Relaxed structures: Nb3Y on amorphous Al2O3

The learned potential PET-MAD made the oxide and the electrode by melting and quenching. DFT then relaxed the atoms toward forces of 0.1 eV/Å.

A periodic stack of oxide and electrode (Al58Nb42O87Y14), relaxed in r2SCAN:
201
Lattice="10.5 0 0 0 10.5 0 0 0 26.5593" pbc="T T T"
O 10.33 9.78 0.098
O 7.795 8.031 0.187
Al 10.06 2.977 0.55
O 2.078 5.497 0.581
O 7.155 5.279 0.777
Al 0.426 5.937 0.827
O 4.49 1.264 1.221
O 9.264 1.531 1.339
O 1.332 2.79 1.251
O 4.216 4.15 1.365
O 2.747 9.258 1.474
Al 5.113 9.976 1.549
O 6.882 10.306 1.542
O 6.659 2.881 1.561
O 10.042 4.551 1.558
Al 10.127 0 1.738
Al 7.561 1.391 1.85
O 5.678 8.217 1.909
Al 7.486 8.618 1.871
Al 2.925 5.135 2.072
O 0.484 7.272 2.071
Al 4.99 2.738 2.169
Al 7.204 5.459 2.54
Al 2.03 8.002 2.537
O 9.159 9.22 2.533
O 1.024 0.631 2.555
O 3.284 6.802 2.679
O 7.972 7.065 2.76
Al 2.678 0.02 3.017
Al 1.428 2.465 3.022
Al 4.945 7.229 3.178
O 4.458 10.174 3.236
Al 9.767 4.305 3.331
Al 9.607 7.513 3.333
O 8.038 4.178 3.409
O 5.662 5.63 3.373
O 2.16 4.352 3.477
O 7.633 1.433 3.58
O 2.898 1.707 3.669
O 5.453 2.99 3.855
O 1.854 9.12 3.92
O 0.018 2.889 4.047
O 9.964 5.835 4.079
Al 7.238 3.018 4.526
O 5.155 8.128 4.676
Al 5.042 4.465 4.837
Al 5.146 9.91 4.889
O 10.067 8.024 5.021
Al 8.134 0.607 5.06
O 3.902 5.868 5.234
Al 0.615 9.428 5.229
O 9.886 0.255 5.322
Al 2.434 4.846 5.259
Al 3.174 1.837 5.449
O 6.706 10.288 5.535
O 8.366 2.269 5.741
O 3.634 3.526 5.657
O 6.56 4.262 5.722
O 3.879 0.254 5.842
Al 10.083 6.34 5.775
Al 10.23 2.102 5.865
O 1.538 1.895 6.059
Al 4.716 7.171 6.085
O 1.204 5.712 6.184
O 1.375 9.485 6.781
O 8.789 6.037 6.916
O 5.941 6.494 7.128
O 3.951 8.337 7.106
Al 7.148 5.124 7.208
Al 3.054 9.882 7.396
Nb 1.587 2.415 8.141
Y 10.263 10.114 8.274
Y 1.512 5.718 8.542
Y 6.302 1.144 8.761
Nb 9.637 2.922 8.752
Nb 3.871 3.822 8.807
Y 5.098 7.639 8.912
Y 8.756 6.664 9.269
Nb 3.23 0.919 9.799
Nb 7.278 4.057 10.295
Nb 2.037 8.525 10.55
Nb 0.879 1.07 10.693
Nb 8.776 1.314 10.77
Nb 7.418 9.1 10.82
Nb 2.008 3.671 10.935
Nb 3.554 5.967 10.967
Nb 4.754 3.29 11.062
Nb 9.911 4.179 11.087
Nb 9.895 8.857 11.245
Y 4.723 9.32 11.742
Nb 6.03 6.514 11.758
Nb 6.523 1.31 11.965
Nb 0.85 6.587 12.131
Nb 8.343 6.226 12.605
Nb 1.57 9.689 12.954
Nb 8.422 3.084 13.071
Nb 0.684 2.28 13.263
Nb 5.831 4.151 13.341
Nb 9.279 0.299 13.43
Y 3.64 1.646 13.428
Nb 3.05 7.419 13.566
Nb 2.962 4.71 13.653
Nb 7.357 8.94 13.668
Nb 10.316 4.803 14.209
Nb 10.221 8.164 14.254
Nb 5.78 6.927 14.624
Nb 6.743 1.401 14.916
Nb 4.311 9.485 14.972
Nb 7.56 4.332 15.377
Nb 1.424 0.254 15.484
Nb 8.419 6.956 15.64
Nb 9.632 2.2 15.701
Nb 1.349 6.423 15.704
Nb 1.882 3.193 15.88
Nb 4.881 3.421 16.007
Nb 9.143 10.124 16.047
Nb 3.732 5.791 16.198
Nb 4.165 1 16.546
Nb 9.693 4.668 17.044
Y 6.601 9.277 17.009
Y 3.203 8.597 17.782
Y 6.396 5.747 17.91
Y 7.538 2.268 18.03
Y 10.089 7.919 18.147
Y 0.473 1.356 18.464
Al 4.407 3.469 18.628
Y 1.73 5.017 18.738
Al 8.88 5.145 19.519
O 2.962 3.295 19.674
O 5.361 4.594 19.678
O 8.611 1.417 19.921
O 3.767 8.448 20.041
O 7.363 6.136 20.109
O 6.815 9.382 20.242
O 1.442 6.682 20.339
O 9.425 7.848 20.336
O 0.469 2.712 20.532
Al 7.681 7.81 20.741
O 0.669 0.169 20.794
Al 7.38 0.504 20.83
Al 5.176 9.001 20.93
Al 2.16 2.653 21.048
Al 5.646 5.675 21.004
Al 2.864 7.346 21.097
O 9.757 5.16 21.159
Al 9.862 1.283 21.283
O 6.004 1.399 21.309
Al 10.461 6.789 21.29
O 5.843 7.439 21.49
O 3.798 5.921 21.686
O 2.909 1.254 21.87
O 8.635 0.075 22.042
Al 1.827 10.32 22.035
Al 0.043 3.9 22.155
O 1.863 3.939 22.302
O 2.146 8.531 22.259
Al 4.651 1.359 22.405
O 4.714 9.868 22.384
O 7.978 7.91 22.538
O 9.997 2.318 22.729
O 6.32 5.273 22.653
O 4.572 3.268 22.816
Al 3.384 4.625 22.848
O 0.212 6.918 23.087
Al 6.606 6.964 23.217
Al 8.492 9.418 23.333
Al 6.126 3.775 23.566
O 7.475 2.666 23.698
Al 1.073 8.397 23.749
O 1.03 10.233 23.67
O 9.836 4.508 23.794
O 5.244 7.832 24.115
Al 5.261 9.665 24.093
O 4.972 0.992 24.173
O 7.021 9.911 24.202
Al 9.297 2.827 24.324
Al 9.503 6.141 24.302
O 9.707 8.712 24.428
O 3.447 5.365 24.473
Al 7.316 1.125 24.593
O 7.683 6.424 24.648
O 9.071 0.925 24.743
Al 3.898 7.016 24.96
O 2.47 8.177 25.104
Al 0.252 0.462 25.167
O 5.837 4.134 25.312
O 0.429 2.369 25.508
O 3.582 2.823 25.769
Al 4.787 1.396 25.939
O 2.014 0.514 25.957
O 8.723 3.428 26.002
Al 4.216 4.573 26.047
O 10.126 6.665 25.972
O 6.557 1.695 26.05
Al 9.418 8.341 26.12
O 4.585 9.883 26.084
Al 6.763 6.586 26.222
Al 2.035 2.245 26.299
O 4.92 6.389 26.266
Al 2.826 9.519 26.282
Al 7.048 3.566 26.519

A periodic stack of oxide and electrode (Al58Nb42O87Y14), relaxed in r2SCAN:
201
Lattice="10.5 0 0 0 10.5 0 0 0 27.6332" pbc="T T T"
Al 3.063 5.947 0.171
O 6.328 3.649 0.368
O 9.231 4.559 0.45
O 6.75 6.147 0.41
O 2.974 4.235 0.464
Al 0.432 0.627 0.62
Al 5.828 1.967 0.578
O 4.082 1.494 0.659
O 1.801 9.92 0.847
Al 3.628 10.231 0.833
Al 2.8 2.674 1.015
Al 1.216 7.919 0.991
O 1.145 6.11 1.065
Al 5.927 7.682 1.07
Al 7.651 4.918 1.345
O 9.847 8.241 1.298
O 4.349 6.753 1.363
Al 10.318 5.246 1.733
O 5.043 9.522 1.657
O 10.363 1.378 2.129
O 6.239 1.471 2.245
O 8.861 5.999 2.482
O 2.272 7.907 2.493
O 6.853 7.926 2.567
O 8.203 10.088 2.599
Al 6.412 10.157 2.663
O 2.56 2.493 2.766
O 7.09 4.335 2.934
Al 8.859 8.385 2.914
O 0.338 4.151 3.043
Al 3.612 6.758 3.006
Al 0.841 2.446 3.217
Al 6.507 2.753 3.451
Al 9.255 0.7 3.581
O 3.328 5.179 3.615
O 10.36 9.232 3.701
Al 1.284 8.264 3.835
O 8.082 2.125 4.074
Al 3.32 3.552 4.116
Al 8.028 5.613 4.071
O 4.391 7.775 4.295
Al 6.245 7.84 4.295
O 6.293 9.697 4.405
O 0.298 1.35 4.513
O 4.972 2.824 4.468
O 0.929 6.674 4.527
O 8.378 7.58 4.527
Al 0.526 4.903 4.755
O 6.453 6.131 4.851
O 1.684 3.359 5.107
O 9.229 4.781 5.108
O 2.025 9.257 5.069
O 8.944 10.483 5.306
Al 0.218 9.967 5.533
Al 3.544 8.539 5.722
Al 8.105 2.647 5.783
Al 7.247 10.31 5.792
Al 0.69 2.116 6.115
O 6.895 3.868 6.21
O 6.838 1.436 6.336
Al 5.372 2.753 6.327
Al 1.053 7.032 6.318
Al 8.699 7.785 6.311
Al 5.978 5.449 6.477
O 10.385 8.368 6.469
O 0.699 5.344 6.617
O 9.624 2.792 6.702
O 2.704 7.333 6.729
O 4.642 9.426 6.725
O 4.491 4.337 6.761
O 7.43 8.882 6.795
O 0.859 0.534 6.86
O 4.253 1.729 7.226
Al 9.592 4.785 7.212
O 8.589 6.33 7.282
Al 4.326 0.127 8.005
Y 3.553 5.845 8.123
Y 5.997 8.29 8.375
Y 1.294 10.24 8.92
Y 8.86 2.151 9.206
Y 3.449 2.57 9.178
Y 8.024 5.84 9.532
Nb 0.291 4.396 10.141
Nb 4.237 9.78 10.632
Nb 6.317 1.311 10.998
Nb 4.69 6.732 11.007
Nb 5.758 4.11 11.073
Nb 1.773 7.858 11.105
Nb 0.833 1.982 11.162
Nb 2.645 5.064 11.182
Nb 9.855 9.421 11.245
Nb 6.856 8.805 11.331
Nb 8.946 3.663 11.945
Nb 10.006 6.635 11.917
Nb 3.979 2.377 12.068
Nb 2.309 10.265 12.386
Nb 8.579 0.838 12.502
Nb 7.072 5.955 12.604
Nb 1.215 4.225 13.118
Nb 5.527 0.161 13.39
Nb 4.812 7.909 13.456
Nb 4.247 5.075 13.733
Nb 2.111 7.009 13.732
Nb 7.734 8.437 13.666
Nb 0.573 1.108 13.845
Nb 0.015 8.94 13.93
Y 6.619 3.037 14.069
Nb 3.289 2.289 14.457
Nb 9.903 6.081 14.578
Nb 8.022 0.257 15.126
Nb 2.89 9.705 15.062
Y 9.809 3.177 15.329
Nb 6.574 6.202 15.269
Nb 5.72 8.946 15.923
Nb 2.143 4.801 15.971
Nb 3.882 6.912 16.172
Nb 5 1.108 16.322
Nb 0.057 0.014 16.43
Nb 8.7 8.094 16.37
Nb 1.181 7.78 16.521
Nb 4.855 4.029 16.606
Nb 2.254 1.941 16.697
Nb 7.445 2.096 17.211
Nb 7.779 4.582 17.264
Nb 10.228 5.859 17.389
Nb 7.361 10.191 17.727
Y 3.191 9.505 18.227
Y 6.524 7.003 18.391
Y 10.287 2.769 18.553
Y 10.072 8.912 19.114
Y 2.82 5.828 19.195
Y 4.166 2.491 19.286
Al 6.941 3.545 19.599
O 3.54 8.64 20.325
O 2.947 3.939 20.536
O 1.143 10.085 20.513
O 6.51 7.429 20.583
O 0.327 2.399 20.701
O 5.875 2.712 20.835
O 9.205 10.064 20.997
Al 4.856 7.735 21.119
Al 10.494 0.76 21.241
O 4.165 6.106 21.162
Al 0.443 6.278 21.191
Al 1.298 3.691 21.426
O 9.424 7.265 21.355
Al 2.205 9.06 21.397
Al 7.656 6.877 21.791
Al 3.773 4.616 22.104
O 1.707 7.449 22.054
Al 9.292 8.846 22.228
O 5.106 8.907 22.436
O 0.34 4.945 22.493
O 7.054 0.617 22.554
Al 5.972 2.163 22.57
O 7.326 5.498 22.68
O 2.349 3.299 22.766
O 7.763 8.331 22.9
O 2.41 10.048 22.878
O 10.197 1.075 23.025
O 4.852 3.605 23.183
O 4.51 1.1 23.275
Al 6.604 9.568 23.256
Al 8.434 1.274 23.526
O 7.517 2.81 23.494
O 10.399 9.076 23.533
Al 4.089 9.805 23.598
O 3.425 5.612 23.666
Al 2.422 7.029 23.65
Al 3.338 2.317 23.799
Al 1.01 0.055 23.985
Al 7.499 4.499 24.043
Al 0.193 5.094 24.263
O 3.334 8.304 24.491
O 0.915 6.699 24.575
O 1.926 1.435 24.71
O 5.634 9.688 24.731
Al 4.413 4.68 24.842
O 8.249 0.189 24.879
O 9.029 4.896 24.914
Al 0.043 8.204 25.063
O 6.21 4.678 25.274
O 3.49 3.227 25.375
O 1.213 9.5 25.551
O 0.729 4.047 25.659
Al 1.87 2.719 25.95
Al 2.752 8.787 26.077
O 9.364 7.841 26.199
O 8.992 2.458 26.326
Al 8.323 0.935 26.429
Al 9.562 4.023 26.413
O 4.285 5.68 26.437
Al 5.869 9.821 26.442
O 4.099 9.671 26.835
O 6.584 0.876 27.028
Al 5.854 5.051 26.977
O 2.332 7.554 27.218
O 6.918 8.738 27.464
Al 8.81 8.739 27.525
O 9.43 10.465 27.461
O 1.47 1.994 27.571

A periodic stack of oxide and electrode (Al58Nb42O87Y14), relaxed in r2SCAN:
201
Lattice="10.5 0 0 0 10.5 0 0 0 27.5722" pbc="T T T"
O 10.46 7.502 0.216
O 4.894 2.292 0.3
O 6.975 4.077 0.312
O 4.188 5.336 0.361
O 5.92 10.269 0.355
O 0.696 1.552 0.478
Al 1.007 3.334 0.533
Al 5.953 8.579 0.526
Al 5.31 3.99 0.68
O 7.755 8.252 0.812
Al 2.636 5.267 1.222
Al 5.954 1.187 1.265
Al 8.172 3.379 1.318
O 9.903 3.858 1.253
O 4.629 8.095 1.53
O 7.686 1.662 1.72
O 2.463 3.552 1.677
O 0.761 9.455 1.661
Al 1.054 0.588 2.036
O 1.93 6.589 2.146
Al 0.562 7.808 2.089
O 5.111 4.037 2.484
Al 7.958 7.782 2.531
O 9.494 6.852 2.563
Al 9.719 5.058 2.66
O 2.612 1.025 2.761
O 5.054 1.388 2.788
Al 3.635 2.711 2.799
O 8.051 4.414 2.833
O 6.465 6.838 2.915
Al 8.47 0.681 3.009
O 10.244 0.948 3.213
Al 6.428 5.035 3.219
Al 4.777 7.626 3.167
O 7.949 9.433 3.319
O 0.713 4.779 3.513
Al 3.997 0.244 3.624
Al 1.906 6.338 4.01
O 3.768 6.387 4.09
O 0.993 7.882 4.12
O 4.584 9.142 4.134
O 3.053 3.276 4.455
O 8.255 1.413 4.598
Al 1.391 3.821 4.851
O 6.279 5.194 4.936
Al 10.212 0.989 5.059
O 3.967 0.987 5.208
Al 7.907 9.189 5.157
O 7.984 7.509 5.415
Al 0.475 8.826 5.543
O 0.203 2.686 5.597
O 1.627 5.456 5.629
Al 4.71 5.876 5.614
O 9.488 9.841 5.563
O 1.267 10.498 5.604
O 9.203 5.067 5.856
Al 7.598 5.909 5.947
Al 7.196 1.487 5.978
Al 4.072 2.726 5.967
Al 5.005 9.111 5.971
O 6.602 10.157 5.971
O 5.204 7.416 6.19
Al 2.752 0.495 6.425
O 5.83 2.452 6.527
O 4.353 4.452 6.603
Al 0.198 5.884 6.601
Al 9.542 3.515 6.815
O 0.196 7.633 6.856
O 3.603 9.562 6.975
O 2.939 2.06 7.226
O 8.424 2.16 7.153
O 7.038 5.217 7.464
Al 5.737 3.976 7.789
O 0.119 4.577 7.84
Y 9.356 8.392 8.695
Y 6.914 1.108 8.978
Y 3.067 8.829 9.025
Y 3.267 2.395 9.465
Nb 7.07 5.763 9.53
Y 0.87 5.354 9.868
Nb 4.336 5.803 10.01
Y 10.264 1.277 10.082
Nb 6.103 8.018 10.393
Nb 5.894 3.61 10.678
Nb 5.079 10.263 11.135
Nb 8.138 9.759 11.199
Nb 0.522 8.865 11.404
Nb 8.683 7.062 11.537
Nb 2.373 0.299 11.662
Nb 3.369 7.907 11.938
Y 8.89 4.023 11.973
Nb 1.449 3.03 12.132
Nb 7.199 1.291 12.153
Nb 3.308 4.948 12.198
Nb 5.986 5.7 12.521
Nb 4.54 2.287 12.738
Nb 10.099 1.031 13.045
Nb 0.622 6.678 12.978
Nb 6.287 8.326 13.374
Nb 9.13 8.963 13.781
Nb 4.274 10.232 13.843
Nb 1.422 9.397 14.128
Nb 8.299 6.252 14.24
Nb 2.351 1.774 14.323
Nb 0.779 4.418 14.51
Nb 3.072 7.18 14.5
Y 7.116 3.432 14.812
Nb 3.817 4.238 14.778
Nb 7.131 0.284 14.91
Nb 5.464 6.235 15.486
Nb 9.993 1.81 15.717
Nb 10.322 7.089 15.869
Nb 4.832 1.655 16.133
Nb 7.43 8.189 16.159
Nb 4.617 9.25 16.204
Nb 9.811 9.804 16.334
Nb 2.22 0.398 16.53
Nb 9.909 4.361 16.644
Nb 2.436 5.829 16.896
Nb 2.128 3.181 17.049
Nb 7.639 5.639 17.19
Nb 4.948 4.162 17.282
Nb 1.802 8.452 17.356
Nb 6.928 10.218 17.598
Y 7.609 2.623 18.058
Y 5.289 7.268 18.471
Y 0.188 1.011 18.725
Y 9.373 7.96 18.937
Y 4.002 0.83 19.207
Al 2.494 6.783 19.603
Y 0.104 4.681 19.66
O 1.256 8.134 19.702
Al 7.512 5.191 19.904
O 8.203 3.554 20.272
O 4.042 7.44 20.332
O 5.633 9.99 20.436
O 0.118 2.642 20.656
O 10.459 10.309 20.727
O 1.739 5.679 20.819
O 5.27 2.178 20.972
Al 1.405 9.332 20.986
O 3.023 9.964 20.951
Al 1.751 1.954 21.064
Al 4.417 8.925 21.181
O 8.543 8.43 21.258
Al 6.28 0.809 21.391
O 8.072 0.985 21.423
Al 9.024 2.526 21.411
O 2.73 3.348 21.573
Al 8.852 6.722 21.603
O 7.304 5.764 21.716
Al 9.061 9.998 21.768
Al 4.381 3.167 22.074
Al 2.603 5.069 22.217
O 4.539 4.968 22.292
O 1.06 8.928 22.742
O 1.323 1.299 22.772
O 4.79 8.634 22.859
Al 6.185 5.239 22.954
O 5.876 0.653 23.098
O 9.521 2.912 23.096
O 2.595 6.692 23.118
O 9.79 6.654 23.145
Al 0.97 7.317 23.48
O 6.749 3.653 23.629
O 9.357 10.235 23.555
Al 0.707 2.661 23.787
O 1.782 4.114 23.813
Al 0.668 10.423 23.799
O 4.334 2.93 23.872
Al 4.165 7.216 23.867
O 5.992 6.625 24.066
Al 5.217 9.868 24.216
Al 5.853 2.005 24.299
Al 8.318 3.239 24.38
Al 9.471 6.14 24.841
Al 3.228 3.979 24.895
O 6.872 9.345 24.878
Al 8.296 0.006 25.011
O 7.617 1.684 24.975
O 0.389 1.501 25.105
O 4.035 8.653 25.079
O 9.047 4.542 25.213
O 3.855 5.681 25.189
O 0.631 6.718 25.168
O 4.881 0.837 25.344
Al 6.796 7.615 25.287
O 1.22 9.584 25.313
O 8.475 7.332 25.753
Al 2.726 9.139 26.143
O 2.869 2.933 26.237
Al 0.699 0.479 26.532
O 9.338 10.036 26.453
Al 3.828 1.506 26.615
Al 4.193 6.578 26.683
O 5.746 7.438 26.708
Al 1.124 6.639 26.828
O 2.665 7.519 26.938
O 2.666 0.196 26.963
Al 9.07 8.386 27.152
O 1.417 5.031 27.486

A periodic stack of oxide and electrode (Al58Nb42O87Y14), relaxed in r2SCAN:
201
Lattice="10.5 0 0 0 10.5 0 0 0 27.4563" pbc="T T T"
Al 3.922 1.723 0.1
O 4.832 3.233 0.127
Al 1.671 8.643 0.205
O 8.246 10.075 0.292
O 5.811 7.976 0.437
O 5.224 0.39 0.551
Al 9.424 5.743 0.568
Al 2.162 6.009 0.603
O 8.81 4.049 0.736
Al 6.427 3.641 0.772
Al 4.581 9.256 0.761
O 7.35 2.14 0.903
Al 6.923 0.476 1.036
Al 9.925 10.088 1.148
O 0.513 5.561 1.225
O 8.362 6.918 1.151
O 10.133 1.353 1.394
Al 1.562 1.256 1.492
O 2.359 7.556 1.531
O 1.302 9.938 1.541
Al 6.714 6.849 1.552
O 5.888 5.224 1.654
O 3.262 1.965 1.809
Al 9.012 2.688 1.963
O 2.706 4.905 2.051
O 4.124 9.33 2.482
Al 4.336 5.184 2.601
O 6.858 10.168 2.669
Al 1.054 4.762 2.759
O 9.635 9.431 2.806
O 0.047 3.304 2.958
Al 2.982 8.055 3.071
O 6.802 7.558 3.15
O 1.682 1.021 3.335
O 7.873 2.712 3.285
O 4.22 6.778 3.416
Al 8.018 8.916 3.378
Al 3.586 2.407 3.515
Al 0.705 10.029 3.61
Al 5.277 10.155 3.556
O 4.626 3.946 3.813
O 5.04 1.363 3.951
Al 0.769 2.239 4.221
O 1.827 8.751 4.249
O 0.996 5.581 4.273
Al 6.742 2.115 4.409
Al 5.592 7.326 4.43
O 2.242 3.198 4.519
O 10.386 0.792 4.882
O 5.304 9.005 4.903
O 8.221 8.699 5.049
O 7.441 0.792 5.314
Al 5.137 4.352 5.528
O 8.748 5.721 5.535
O 5.911 5.979 5.526
Al 10.419 5.827 5.644
Al 2.288 4.822 5.713
O 6.428 3.208 5.758
O 2.717 6.55 5.941
Al 9.052 0.902 6.025
Al 1.89 8.063 6.025
O 0.161 7.543 6.225
O 3.736 4.091 6.511
Al 9.085 8.264 6.495
O 0.708 4.508 6.586
Al 7.413 5.884 6.552
Y 6.605 9.717 6.657
O 9.07 2.517 6.771
O 2.334 9.455 7.035
O 8.967 9.965 7.103
O 7.613 7.53 7.276
Al 7.296 2.832 7.391
O 1.403 2.003 7.589
Al 0.007 3.244 7.729
O 7.136 4.684 7.792
Al 1.491 0.236 8.077
Y 3.514 2.744 8.361
Nb 3.865 9.354 8.698
Nb 5.987 0.79 9.264
Y 6.491 7.478 9.277
Nb 9.195 10.272 9.258
Nb 6.446 3.918 9.738
Nb 0.984 8.903 10.028
Nb 0.674 1.99 10.126
Nb 3.075 6.991 10.403
Nb 9.117 4.733 10.464
Nb 8.154 1.957 10.608
Nb 3.093 0.125 10.687
Nb 9.459 7.919 11.054
Nb 2.736 3.691 11.333
Nb 0.914 5.795 11.38
Nb 7.178 9.781 11.438
Nb 5.169 1.98 11.484
Nb 5.111 5.307 11.454
Nb 4.803 8.414 11.865
Nb 9.996 0.228 12.001
Nb 7.38 6.797 12.031
Nb 10.238 2.994 12.416
Nb 7.348 3.881 12.652
Nb 2.288 1.428 12.904
Y 1.762 8.684 12.98
Nb 3.334 6.037 13.206
Nb 7.561 1.315 13.595
Nb 4.695 3.271 13.742
Nb 4.472 0.105 13.758
Y 9.546 5.794 13.814
Nb 1.785 3.904 14.074
Nb 6.171 6.111 14.304
Nb 6.544 9.136 14.289
Y 9.384 8.957 14.392
Nb 0.29 1.223 14.99
Nb 9.282 3.26 15.123
Nb 4.188 7.845 15.138
Nb 1.635 6.758 15.406
Nb 6.717 3.755 15.85
Nb 2.438 9.813 15.823
Nb 3.985 4.775 15.904
Nb 5.469 1.537 16.091
Nb 8.156 0.816 16.183
Nb 2.773 1.982 16.204
Nb 1.178 4.407 16.578
Nb 5.071 9.606 16.922
Nb 7.638 8.672 16.962
Y 9.078 5.838 17.197
Y 5.785 6.592 17.628
Y 0.072 9.308 17.599
Y 10.419 2.279 18.097
Y 2.619 7.011 18.348
Y 4.514 3.506 18.512
Y 7.093 0.588 18.98
Y 2.933 0.152 19.189
Al 0.251 4.929 19.43
Al 8.42 7.656 19.39
O 9.419 6.14 19.483
O 1.413 8.837 19.617
O 1.742 5.699 20.021
O 10.328 3.284 20.133
Al 5.015 5.801 20.583
O 8.653 0.983 20.699
O 4.355 4.065 20.704
O 2.66 1.383 21.118
O 8.217 8.357 21.13
Al 9.385 2.502 21.399
O 6.62 5.938 21.41
Al 1.272 8.659 21.356
Al 3.315 2.973 21.571
Al 2.377 5.841 21.613
Al 8.812 9.98 21.659
O 3.924 6.699 21.842
O 2.807 9.332 21.951
Al 7.143 7.432 22.221
O 10.491 9.61 22.221
O 8.923 3.969 22.33
O 1.284 7.1 22.266
O 2.301 4.231 22.374
Al 7.434 4.848 22.607
Al 3.025 0.519 22.692
Al 4.062 8.3 22.823
O 5.874 8.449 22.843
O 9.795 1.843 23.054
O 3.821 2.218 23.118
O 7.853 10.287 23.101
O 6.301 3.782 23.237
O 7.902 6.408 23.485
O 4.415 10.273 23.534
Al 6.196 10.078 23.803
Al 10.093 3.549 23.877
Al 5.336 2.642 24.046
Al 0.995 6.636 23.954
Al 0.19 9.762 24.013
Al 2.718 4.06 24.127
O 10.307 5.36 24.077
O 1.726 0.236 24.215
Al 8.413 1.302 24.196
O 6.555 1.345 24.416
O 2.468 5.788 24.43
O 10.417 7.978 24.487
O 3.38 8.22 24.533
O 1.359 3.029 24.671
Al 9.055 6.66 24.819
O 4.261 3.788 24.982
O 9.433 0.002 25.083
O 8.896 2.925 25.13
Al 3.952 9.82 25.319
Al 2.023 1.556 25.474
O 5.733 9.374 25.464
O 5.183 6.479 25.644
Al 3.304 6.781 25.674
O 7.99 7.925 25.728
O 3.776 1.109 25.754
Al 6.235 7.806 26.087
Al 4.925 4.702 26.347
O 9.174 5.608 26.271
Al 8.955 9.288 26.311
Al 8.401 4.013 26.392
O 6.716 4.387 26.597
O 1.76 7.157 26.626
O 3.474 5.483 27.019
O 3.296 9.269 27.01
O 1.933 1.636 27.234
O 10.45 9.046 27.206
